Relaxed surfaces of N13RbTi6Na2Al4 (P-3m1)

Miller indices refer to the conventional cell with roughly a = 3.0 Å, c = 35.3 Å. A slab's termination, or an adsorbate's site, needn't be the most stable one. Unless it was free, the lattice is the bulk crystal's, which may come from another functional.

A (0001) slab (8 Al, 26 N, 4 Na, 2 Rb and 12 Ti atoms), relaxed in r2SCAN+rVV10:
52
Lattice="3.0646 0 0 0 5.308 0 0 0 50.8595" pbc="T T F"
Rb 0 0.086 8.193
N 1.532 4.444 10.298
N 0 1.751 10.365
Al 0 3.525 10.805
Al 1.532 0.897 10.898
N 1.532 0.882 12.846
N 0 3.542 12.805
Al 0 1.777 13.308
Al 1.532 4.417 13.307
N 0 1.773 15.271
N 1.532 4.42 15.27
Ti 1.532 0.885 16.151
Ti 0 3.54 16.157
N 0 0.001 17.476
N 1.532 2.654 17.478
Ti 0 1.77 18.793
Ti 1.532 4.424 18.794
N 1.532 0.885 19.713
N 0 3.539 19.714
Na 0 0 21.453
Na 1.532 2.654 21.453
N 0 1.769 23.193
N 1.532 4.423 23.193
Ti 1.532 0.885 24.113
Ti 0 3.539 24.113
N 0 0 25.43
N 1.532 2.654 25.43
Ti 0 1.769 26.746
Ti 1.532 4.423 26.746
N 1.532 0.885 27.666
N 0 3.539 27.666
Na 0 0 29.406
Na 1.532 2.654 29.406
N 0 1.769 31.146
N 1.532 4.423 31.146
Ti 1.532 0.884 32.067
Ti 0 3.538 32.066
N 0 0 33.381
N 1.532 2.653 33.384
Ti 0 1.769 34.709
Ti 1.532 4.422 34.702
N 1.532 0.881 35.588
N 0 3.542 35.589
Al 1.532 0.877 37.552
Al 0 3.545 37.553
N 0 1.772 38.014
N 1.532 4.42 38.055
Al 0 1.757 39.962
Al 1.532 4.437 40.054
N 1.532 0.903 40.495
N 0 3.518 40.562
Rb 1.532 2.567 42.667

A (01-13) slab (16 Al, 52 N, 8 Na, 4 Rb and 24 Ti atoms), relaxed in r2SCAN+rVV10 with the first 46 atoms held:
104
Lattice="3.0646 0 0 -1.5323 35.8547 0 0 0 27.8859" pbc="T T F"
N 0 8.931 11.766
Na 0 32.568 11.827
N 0 16.313 11.9
Al 0 24.234 11.91
Ti 1.532 27.206 12.141
N 1.532 3.163 12.173
Rb 1.532 18.811 12.238
Ti 1.532 10.417 12.335
N 1.532 34.46 12.303
Na 0 5.055 12.649
Al 0 13.389 12.566
N 0 21.31 12.576
N 0 28.692 12.71
N 1.532 23.958 12.88
N 0 11.475 13.002
Ti 0 35.553 12.962
N 1.532 6.947 13.125
Al 1.532 22.039 13.318
Ti 1.532 30.172 13.28
N 0 1.179 13.532
Al 0 16.173 13.746
Ti 0 8.04 13.784
N 0 31.265 13.938
Ti 1.532 2.659 14.102
N 1.532 26.737 14.062
N 0 14.254 14.183
N 1.532 9.52 14.354
Na 1.532 33.157 14.415
N 1.532 16.903 14.487
Al 1.532 24.823 14.498
Ti 0 27.795 14.729
N 0 3.752 14.76
Rb 0 19.401 14.826
Ti 0 11.006 14.923
N 0 35.049 14.891
Na 1.532 5.644 15.237
Al 1.532 13.978 15.153
N 1.532 21.899 15.164
N 1.532 29.281 15.297
Ti 0 0.288 15.549
N 0 24.547 15.468
N 1.532 12.064 15.589
N 0 7.536 15.713
Al 0 22.628 15.905
Ti 0 30.761 15.868
N 1.532 1.768 16.12
N 1.532 5.936 8.091
Ti 0 6.811 8.645
Rb 0 18.396 8.833
Al 0 14.856 8.87
N 1.532 25.715 8.917
N 0 13.075 9.021
N 1.532 15.772 9.216
N 1.532 8.414 9.36
Al 1.532 23.99 9.48
Ti 0 26.687 9.614
N 0 34.114 9.796
Na 1.532 4.455 9.879
Al 1.532 12.716 9.918
Ti 0 9.622 9.963
N 1.532 20.592 9.995
N 0 23.353 10.2
N 1.532 28.159 10.229
Ti 1.532 34.944 10.383
N 1.532 10.866 10.48
N 0 6.269 10.605
Al 0 21.355 10.662
Ti 0 29.471 10.913
N 1.532 0.729 11.08
Ti 1.532 7.341 11.159
Al 1.532 15.613 11.158
N 1.532 30.629 11.399
N 0 26.112 11.461
N 1.532 13.68 11.588
Ti 0 1.872 11.729
Ti 1.532 8.776 16.136
Al 1.532 16.859 16.401
N 1.532 31.876 16.475
N 0 27.352 16.62
Ti 0 3.366 16.696
N 0 10.032 16.865
N 1.532 14.85 16.863
Na 0 33.773 16.964
N 0 17.612 17.076
Ti 1.532 28.54 17.119
Al 0 25.49 17.15
N 1.532 4.434 17.281
Ti 1.532 11.525 17.449
N 1.532 35.631 17.474
Al 0 14.224 17.584
N 0 29.806 17.756
Ti 1.532 1.1 17.896
N 0 22.457 17.851
Na 0 6.23 18.014
N 0 12.495 18.145
N 1.532 25.145 18.051
Rb 1.532 19.809 18.205
Al 1.532 23.362 18.203
Ti 1.532 31.368 18.35
N 0 2.279 18.547
N 0 32.335 18.997
Ti 1.532 3.885 19.23
Na 1.532 34.028 19.542
N 0 4.752 19.809

A (10-10) slab (16 Al, 52 N, 8 Na, 4 Rb and 24 Ti atoms), relaxed in r2SCAN+rVV10:
104
Lattice="3.0646 0 0 0 34.9595 0 0 0 27.4006" pbc="T T F"
N 1.532 19.983 7.876
N 1.532 24.923 7.987
N 1.532 32.813 8.138
N 1.532 5.78 8.165
Al 1.532 23.113 8.166
Al 0 20.474 8.671
Rb 1.532 17.572 8.79
N 0 22.434 8.804
Ti 0 6.513 8.894
Ti 0 25.663 8.908
Ti 0 33.537 8.88
Na 1.532 30.96 9.53
Na 1.532 3.935 9.579
N 1.532 26.957 9.838
N 1.532 7.92 9.947
N 1.532 34.938 9.934
N 0 12.579 10.547
N 0 19.853 10.489
N 0 24.701 10.607
N 0 5.566 10.692
Al 0 22.766 10.661
N 0 32.574 10.666
Ti 0 0.988 10.835
Ti 0 8.967 10.79
Ti 0 28.047 10.817
Al 0 14.325 10.853
Al 1.532 12.018 11.338
N 1.532 15.175 11.363
Al 1.532 20.328 11.426
N 1.532 29.191 11.416
N 1.532 2.203 11.498
Ti 1.532 6.503 11.453
N 1.532 10.114 11.517
N 1.532 22.284 11.527
Ti 1.532 25.572 11.501
Ti 1.532 33.487 11.453
Rb 0 17.489 12.167
Na 0 30.896 12.327
Na 0 3.912 12.361
N 0 7.922 12.42
N 0 26.945 12.368
N 0 34.919 12.411
N 1.532 12.669 13.176
Ti 1.532 1.391 13.291
N 1.532 5.691 13.329
Ti 1.532 9.33 13.264
Al 1.532 14.605 13.276
N 1.532 19.793 13.256
Al 1.532 22.774 13.333
N 1.532 24.729 13.275
Ti 1.532 28.342 13.315
N 1.532 32.669 13.283
N 0 2.29 14.117
Ti 0 6.618 14.086
N 0 10.231 14.126
Al 0 12.185 14.068
N 0 15.167 14.145
Al 0 20.355 14.125
Ti 0 25.629 14.137
N 0 29.269 14.072
Ti 0 33.569 14.11
N 0 22.29 14.225
N 1.532 0.041 14.99
N 1.532 8.015 15.033
N 1.532 27.037 14.981
Na 1.532 31.047 15.04
Na 1.532 4.063 15.074
Rb 1.532 17.471 15.234
Ti 0 1.473 15.948
Ti 0 9.388 15.899
N 0 12.676 15.874
N 0 24.846 15.883
Ti 0 28.456 15.948
N 0 32.756 15.903
N 0 5.768 15.985
Al 0 14.632 15.974
N 0 19.785 16.038
Al 0 22.942 16.063
Al 1.532 20.634 16.547
Ti 1.532 6.913 16.583
Ti 1.532 25.993 16.611
Ti 1.532 33.971 16.566
N 1.532 2.386 16.735
Al 1.532 12.193 16.74
N 1.532 29.393 16.709
N 1.532 10.259 16.793
N 1.532 15.106 16.912
N 1.532 22.381 16.853
N 0 0.022 17.467
N 0 27.039 17.454
N 0 8.002 17.563
Na 0 31.025 17.822
Na 0 3.999 17.87
Ti 1.532 1.422 18.521
Ti 1.532 9.296 18.493
Ti 1.532 28.446 18.506
N 1.532 12.525 18.597
Rb 0 17.388 18.611
Al 1.532 14.485 18.73
Al 0 11.846 19.235
N 0 29.179 19.236
N 0 2.146 19.263
N 0 10.036 19.414
N 0 14.976 19.525

A (01-11) slab (16 Al, 52 N, 8 Na, 4 Rb and 24 Ti atoms), relaxed in r2SCAN+rVV10 with the first 45 atoms held:
104
Lattice="3.0646 0 0 -1.5323 35.0601 0 0 0 28.2328" pbc="T T F"
Al 1.532 23.243 11.946
Ti 0 34.082 12.011
N 0 8.33 12.191
N 1.532 20.252 12.173
N 0 29.697 12.344
Na 0 4.366 12.492
Al 1.532 15 12.572
Ti 0 26.148 12.613
N 1.532 13.037 12.721
N 0 0.402 12.793
N 0 22.827 12.865
Ti 1.532 9.716 12.973
Al 0 20.864 13.014
Na 1.532 31.498 13.094
N 1.532 6.167 13.243
N 0 15.611 13.413
N 1.532 27.534 13.395
Ti 1.532 1.781 13.576
Al 0 12.621 13.64
N 0 10.663 13.789
N 0 33.299 13.845
Ti 0 7.151 14.055
Rb 1.532 18.032 14.116
Ti 0 28.914 14.178
N 0 2.766 14.388
N 0 25.401 14.444
Al 0 23.444 14.593
Ti 1.532 34.283 14.657
N 1.532 8.531 14.838
N 0 20.453 14.82
N 1.532 29.898 14.99
Na 1.532 4.567 15.139
Al 0 15.201 15.219
Ti 1.532 26.349 15.259
N 1.532 0.603 15.44
N 0 13.238 15.368
N 1.532 23.028 15.512
Ti 0 9.917 15.62
Al 1.532 21.065 15.661
Na 0 31.699 15.741
N 0 6.368 15.889
N 0 27.735 16.041
N 1.532 15.812 16.059
Ti 0 1.982 16.222
Al 1.532 12.822 16.286
N 1.532 5.903 8.116
N 0 33.104 8.726
Ti 0 6.689 8.79
N 0 25.202 9.172
Ti 1.532 33.883 9.41
Al 0 23.415 9.488
N 0 20.191 9.565
Na 1.532 4.184 9.667
N 1.532 8.167 9.732
Ti 1.532 26.021 10.024
N 0 12.712 10.071
N 1.532 22.731 10.134
Al 0 14.488 10.172
N 1.532 0.33 10.314
Al 1.532 20.738 10.318
Na 0 31.408 10.294
Ti 0 9.275 10.505
N 0 5.867 10.651
N 1.532 15.322 10.665
Rb 0 17.772 10.742
N 0 27.404 10.85
Al 1.532 12.293 10.934
Ti 0 1.374 11.135
N 1.532 10.404 11.214
N 1.532 33.087 11.264
Ti 1.532 6.845 11.357
Ti 1.532 28.534 11.74
N 1.532 2.588 11.781
N 1.532 25.181 11.77
Ti 1.532 7.538 16.497
N 1.532 10.884 16.457
N 1.532 33.477 16.455
Ti 1.532 29.223 16.87
N 1.532 2.978 16.97
N 1.532 25.649 17.029
Ti 0 34.691 17.098
Rb 0 18.221 17.246
Al 1.532 23.76 17.306
N 0 8.677 17.395
N 1.532 20.672 17.57
N 0 30.2 17.581
Ti 0 26.799 17.725
N 0 0.676 17.921
Na 0 4.656 17.932
Al 1.532 15.341 17.926
Al 0 21.526 18.044
N 1.532 13.365 18.059
Ti 1.532 10.088 18.211
N 0 23.299 18.16
N 1.532 27.898 18.504
Na 1.532 31.883 18.56
Ti 1.532 2.185 18.822
Al 0 12.743 18.752
N 0 15.767 18.88
N 0 10.933 19.054
Ti 0 29.379 19.438
N 0 2.963 19.512
N 1.532 30.162 20.12
Rb 1.532 16.348 20.933

A (01-12) slab (16 Al, 52 N, 8 Na, 4 Rb and 24 Ti atoms), relaxed in r2SCAN+rVV10 with the first 46 atoms held:
104
Lattice="3.0646 0 0 0 35.3602 0 0 0 28.9859" pbc="T T F"
N 1.532 13.391 12.164
Ti 0 29.332 12.428
Ti 1.532 34.723 12.504
Na 0 4.727 12.584
Ti 1.532 10.098 12.664
N 0 16.01 12.661
N 0 25.85 12.956
Al 0 13.045 13.111
N 0 0.797 13.181
N 1.532 6.579 13.198
Rb 1.532 18.477 13.181
N 1.532 30.375 13.164
Al 0 23.909 13.251
N 0 11.104 13.406
N 0 20.944 13.701
Ti 1.532 26.856 13.698
Na 0 32.227 13.778
Ti 1.532 2.231 13.858
Ti 0 7.622 13.934
N 1.532 23.562 14.198
N 0 28.296 14.375
N 1.532 34.079 14.391
Al 0 15.736 14.492
Al 1.532 21.616 14.494
N 0 3.273 14.595
N 1.532 9.056 14.611
N 0 13.79 14.787
Ti 1.532 29.731 15.052
Ti 0 35.121 15.128
Na 1.532 5.125 15.208
Ti 0 10.496 15.287
N 1.532 16.409 15.285
N 1.532 26.248 15.58
Al 1.532 13.444 15.735
N 1.532 1.195 15.805
N 0 6.978 15.822
Rb 0 18.875 15.805
N 0 30.773 15.788
Al 1.532 24.307 15.875
N 1.532 11.502 16.03
N 1.532 21.342 16.325
Ti 0 27.254 16.322
Na 1.532 32.625 16.402
Ti 0 2.629 16.482
Ti 1.532 8.02 16.558
N 0 23.961 16.822
N 1.532 5.936 8.107
Ti 0 6.766 8.726
N 1.532 33.571 9.256
Al 0 14.768 9.536
N 1.532 8.309 9.558
N 0 12.981 9.558
Na 1.532 4.333 9.779
Rb 0 18.307 9.766
N 1.532 15.657 9.948
Ti 0 34.381 9.906
Ti 0 9.459 10.25
Al 1.532 12.557 10.425
N 1.532 25.619 10.378
N 0 6.081 10.639
N 1.532 0.562 10.71
N 1.532 10.667 10.847
Al 1.532 23.854 10.812
Na 1.532 31.99 10.911
N 1.532 20.423 11.074
Ti 0 26.55 11.127
Ti 1.532 7.105 11.281
Ti 0 1.652 11.459
N 0 23.167 11.48
N 1.532 28.036 11.731
Al 0 21.131 11.797
N 0 33.687 11.811
Al 1.532 15.36 11.872
N 1.532 2.909 12.015
N 0 8.645 12.013
N 1.532 28.707 16.973
N 0 34.443 16.971
Al 0 21.992 17.113
N 1.532 3.666 17.175
Al 1.532 16.221 17.189
N 0 9.316 17.255
Ti 1.532 0.34 17.527
N 1.532 14.185 17.506
Ti 0 30.248 17.705
Ti 1.532 10.802 17.859
N 0 16.929 17.912
Na 0 5.362 18.075
N 0 26.685 18.139
Al 0 13.498 18.174
N 0 1.43 18.276
N 1.532 31.271 18.347
N 0 11.733 18.608
Al 0 24.796 18.561
Ti 1.532 27.893 18.735
N 0 21.696 19.038
Ti 1.532 2.971 19.08
Rb 1.532 19.045 19.22
Na 0 33.019 19.207
Al 1.532 22.584 19.45
N 1.532 24.371 19.428
N 0 29.043 19.428
N 0 3.782 19.73
Ti 1.532 30.586 20.26
N 0 31.416 20.879

A (10-11) slab (16 Al, 52 N, 8 Na, 4 Rb and 24 Ti atoms), relaxed in r2SCAN+rVV10 with the first 46 atoms held:
104
Lattice="3.0646 0 0 1.5323 35.0601 0 0 0 28.6814" pbc="T T F"
Ti 3.065 6.08 12.15
Na 3.065 30.493 12.229
N 1.532 19.315 12.268
N 3.065 9.592 12.417
Al 1.532 22.305 12.495
N 3.065 34.457 12.53
Al 3.065 11.55 12.565
N 1.532 24.263 12.643
Na 1.532 3.361 12.831
N 3.065 14.54 12.792
Ti 1.532 27.775 12.91
N 1.532 7.325 13.132
Al 3.065 19.792 13.191
N 1.532 32.161 13.243
N 3.065 21.755 13.34
Ti 3.065 0.643 13.512
Ti 3.065 25.077 13.592
N 3.065 5.028 13.845
Rb 1.532 16.827 13.853
N 3.065 28.626 13.862
Ti 3.065 8.577 14.114
Ti 3.065 33.011 14.195
N 3.065 11.899 14.366
N 1.532 1.493 14.463
Al 3.065 13.861 14.515
N 1.532 26.329 14.574
Ti 1.532 5.879 14.796
N 3.065 19.114 14.914
Na 1.532 30.293 14.875
N 1.532 9.391 15.063
Al 3.065 22.104 15.141
Al 1.532 11.349 15.212
N 1.532 34.256 15.176
N 3.065 24.062 15.29
N 1.532 14.339 15.439
Na 3.065 3.16 15.477
Ti 3.065 27.574 15.556
N 3.065 7.124 15.778
Al 1.532 19.592 15.837
N 3.065 31.96 15.889
N 1.532 21.554 15.986
Ti 1.532 0.442 16.158
Ti 1.532 24.876 16.239
N 1.532 4.827 16.491
Rb 3.065 16.626 16.499
N 1.532 28.425 16.508
N 1.532 32.642 8.132
N 3.065 5.558 8.769
Ti 3.065 33.312 8.924
Na 1.532 30.676 9.367
Ti 1.532 6.232 9.559
N 3.065 20.351 9.616
Al 3.065 22.281 9.748
N 3.065 24.295 9.664
Na 3.065 3.644 10.087
N 1.532 34.646 10.065
Rb 3.065 17.497 10.433
Ti 3.065 27.54 10.447
Al 1.532 20.289 10.581
N 3.065 32.22 10.638
N 3.065 7.588 10.671
N 1.532 22.336 10.707
Ti 1.532 24.612 10.724
N 1.532 28.62 10.932
Ti 1.532 0.541 11.031
N 1.532 5.191 11.281
Ti 1.532 33.084 11.488
Ti 1.532 8.557 11.589
N 3.065 1.671 11.821
N 1.532 12.112 11.757
N 3.065 26.502 11.916
Al 1.532 13.819 12.141
Ti 1.532 33.056 16.688
Ti 1.532 8.421 16.761
N 3.065 1.321 17.037
N 1.532 11.738 17.031
N 3.065 26.106 17.097
Al 1.532 13.7 17.229
Ti 3.065 5.902 17.26
Na 3.065 30.041 17.517
N 1.532 18.789 17.64
N 3.065 33.983 17.642
N 3.065 9.244 17.73
Al 3.065 11.179 17.847
Al 1.532 22.016 17.897
N 1.532 23.89 17.855
Na 1.532 2.847 18.239
N 3.065 14.122 18.181
Al 3.065 19.619 18.225
N 1.532 6.898 18.304
Ti 1.532 27.552 18.435
N 3.065 21.33 18.608
Ti 3.065 25.02 18.735
Ti 3.065 0.273 18.762
N 3.065 28.398 19.036
Ti 3.065 8.129 19.329
N 1.532 0.951 19.547
N 1.532 25.879 19.539
N 3.065 11.401 19.731
Al 3.065 13.379 19.953
Rb 1.532 16.332 19.962
N 1.532 8.809 20.295
Al 1.532 10.624 20.265
N 1.532 13.856 20.754
